Relaxed structures from a DFT study of a free-standing (0001) film of 3 cation layers cut from wurtzite (P63mc) AlN; 2×2 cell, with 1 × (N³⁻ added on the positive face and N³⁻ taken off on the negative face) per 33 Å² cell

They can include metastable forms, forms that only their symmetry keeps from distorting, and reference structures, such as a clean host or a free molecule. Many lattices were held, and may come from another functional. Learned potentials proposed many of the starting structures, and made any amorphous part.

A film (12 Al and 12 N atoms), relaxed in r2SCAN+rVV10:
24
Lattice="6.2034 0 0 3.1017 5.3723 0 0 0 20.8" pbc="T T F"
N 1.572 0.92 7.014
N 4.642 0.935 7.185
N 3.12 3.572 7.185
Al 6.243 1.578 7.627
Al 3.074 1.787 7.561
Al 4.477 4.637 7.627
Al 7.939 4.596 7.621
N 3.036 1.766 9.529
N 6.234 1.803 9.502
N 4.668 4.516 9.502
N 7.716 4.467 9.498
Al 4.617 0.947 9.957
Al 3.118 3.544 9.957
Al 6.166 3.573 10.042
Al 1.56 0.914 10.28
N 4.67 0.898 11.842
N 3.102 3.614 11.842
N 6.237 3.614 11.897
Al 7.775 4.502 12.008
N 1.55 0.908 12.358
Al 3.285 1.909 12.684
Al 6.02 1.911 12.718
Al 4.653 4.277 12.718
N 4.634 2.688 13.786
